Relaxed structures from a DFT study of interstitial H in amorphous Ga-Zn oxide (Ga:Zn = 5:1)

They can include metastable forms and reference structures, such as a clean host or a free molecule. Learned potentials proposed many of the starting structures, and made any amorphous part.

A periodic cell (Ga60HO102Zn12, charge -1), relaxed in HSE06:
175
Lattice="12.78 0 0 0 12.78 0 0 0 12.78" pbc="T T T"
O 12.1 0.081 0.013
O 5.651 10.018 0.11
Zn 9.421 3.889 0.178
O 12.109 5.36 0.178
Ga 0.956 6.173 0.316
Ga 9.935 8.705 0.255
O 6.819 5.255 0.385
O 1.777 4.519 0.461
O 10.78 10.372 0.625
O 5.025 2.328 0.718
O 8.261 2.384 0.809
Ga 7.186 9.286 0.799
O 0.754 9.5 0.849
O 10.972 2.712 0.857
Ga 0.07 3.466 0.884
O 8.362 7.854 0.883
O 2.236 12.578 0.948
Zn 4.974 4.329 1.199
Ga 8.1 12.338 1.373
Ga 0.546 0.169 1.462
Zn 4.056 0.492 1.534
O 9.571 5.333 1.474
Ga 7.964 6.174 1.456
Ga 4.627 7.623 1.453
Ga 6.608 2.203 1.624
O 11.028 8.211 1.772
O 7.937 10.598 1.9
O 1.297 6.793 2.012
O 4.369 5.956 2.077
O 3.381 8.86 2.144
O 9.547 0.274 2.224
O 6.708 0.466 2.2
O 0.785 1.931 2.165
Ga 9.723 2.145 2.236
O 6.126 8.372 2.212
Ga 1.552 8.636 2.212
Ga 11.707 9.951 2.269
Zn 10.8 6.444 2.366
O 12.685 4.369 2.623
O 12.378 11.871 2.61
O 6.081 3.522 2.771
O 4.529 11.958 3.019
O 3.826 1.82 3.207
Ga 1.424 5.366 3.19
O 7.344 6.176 3.193
O 8.787 3.324 3.437
O 0.356 9.25 3.449
O 10.396 10.623 3.539
Ga 10.878 12.508 3.542
O 11.054 1.718 3.585
Ga 2.074 1.9 3.57
Ga 8.592 10.409 3.607
O 2.824 4.372 3.815
Ga 12.294 2.998 3.859
Ga 7.185 4.492 3.921
Ga 6.799 7.903 3.88
Ga 3.948 9.105 3.916
Ga 6.024 12.675 3.917
Zn 4.302 5.73 4.021
O 8.507 8.656 4.134
O 10.751 6.612 4.334
Ga 4.92 2.731 4.423
O 3.341 7.42 4.426
Ga 3.371 12.035 4.437
O 1.818 0.25 4.475
O 7.467 11.589 4.457
O 5.574 9.431 4.622
O 6.439 1.617 4.683
O 2.746 10.299 4.658
O 1.042 2.762 4.84
O 0.893 5.667 4.942
O 5.526 4.462 4.98
Ga 9.481 3.601 5.107
Ga 0.981 9.822 5.076
O 11.275 3.943 5.197
Ga 9.91 8.014 5.191
Ga 11.92 5.658 5.351
O 10.507 12.487 5.399
O 8.201 4.859 5.535
O 6.282 7.254 5.525
O 4.692 12.645 5.552
Ga 2.175 4.134 5.668
O 0.199 11.216 5.897
O 3.735 2.637 5.989
O 11.3 8.906 6.003
Ga 0.933 0.089 6.151
O 9.121 2.21 6.22
Ga 2.762 7.222 6.183
O 1.198 8.297 6.155
Ga 7.39 1.33 6.315
Ga 7.652 11.709 6.344
O 3.275 5.485 6.449
Zn 10.996 10.834 6.42
Ga 7.484 6.274 6.507
Ga 5.611 8.979 6.457
Ga 10.499 1.032 6.611
O 8.964 10.416 6.609
O 8.91 7.49 6.684
O 12.375 1.305 6.829
Ga 4.22 1.02 6.947
Zn 4.947 4.478 6.929
O 3.948 8.375 7.045
O 11.888 6.229 7.103
O 6.263 10.705 7.119
Ga 12.471 8.003 7.166
O 2.382 0.2 7.275
O 6.155 2.187 7.362
O 1.349 3.991 7.365
Ga 8.402 9.041 7.67
O 6.306 5.693 7.816
Ga 0.091 2.721 7.933
O 6.698 8.379 7.949
O 11.65 11.352 8.31
O 9.866 0.823 8.354
O 11.248 3.533 8.412
O 4.632 0.203 8.589
Ga 11.21 5.355 8.578
Ga 3.093 8.93 8.649
O 1.645 10.291 8.602
O 4.446 3.666 8.728
O 1.861 7.492 8.651
O 3.998 10.542 8.748
Ga 2.612 3.725 8.802
O 12.002 8.532 8.834
Ga 5.656 11.387 8.767
Ga 2.759 11.929 8.804
H 8.272 12.496 8.944
O 9.636 6.205 9.025
Ga 5.88 7.098 8.973
O 1.424 2.327 9.128
Ga 6.182 2.832 9.073
O 7.949 3.649 9.229
Ga 12.742 10.186 9.188
Zn 9.641 2.593 9.27
O 9.044 9.317 9.333
O 7.683 11.883 9.411
Ga 11.016 12.643 9.408
Zn 10.345 8.01 9.746
O 4.503 8.006 9.802
Ga 8.355 5.264 9.99
O 12.234 5.858 10.047
Ga 1.233 6.492 9.982
O 12.189 0.954 10.246
O 2.192 4.927 10.183
O 6.834 6.293 10.406
O 2.086 12.571 10.428
O 5.879 10.585 10.486
Ga 8.625 10.667 10.542
Ga 1.294 1.459 10.744
O 6.328 1.966 10.663
O 10.246 11.64 10.783
O 9.758 1.955 11.129
O 0.002 10.251 11.066
O 2.908 2.351 11.32
O 9.589 4.903 11.341
Ga 4.754 9.174 11.322
Zn 7.949 1.526 11.63
Zn 4.697 1.732 11.649
Ga 11.085 5.949 11.585
O 10.664 7.721 11.627
O 2.998 9.84 11.582
O 1.308 7.332 11.696
Ga 2.799 4.097 11.758
Ga 11.409 1.631 11.914
Ga 5.752 5.99 11.886
Ga 1.31 9.226 11.942
O 0.258 2.545 12.032
O 4.47 4.723 12.023
Ga 6.021 11.613 12.031
O 8.442 9.724 12.076
Ga 11.545 11.27 12.067
Zn 2.841 11.796 12.054
O 4.961 7.579 12.416
O 7.621 12.483 12.374
O 4.593 12.655 12.365
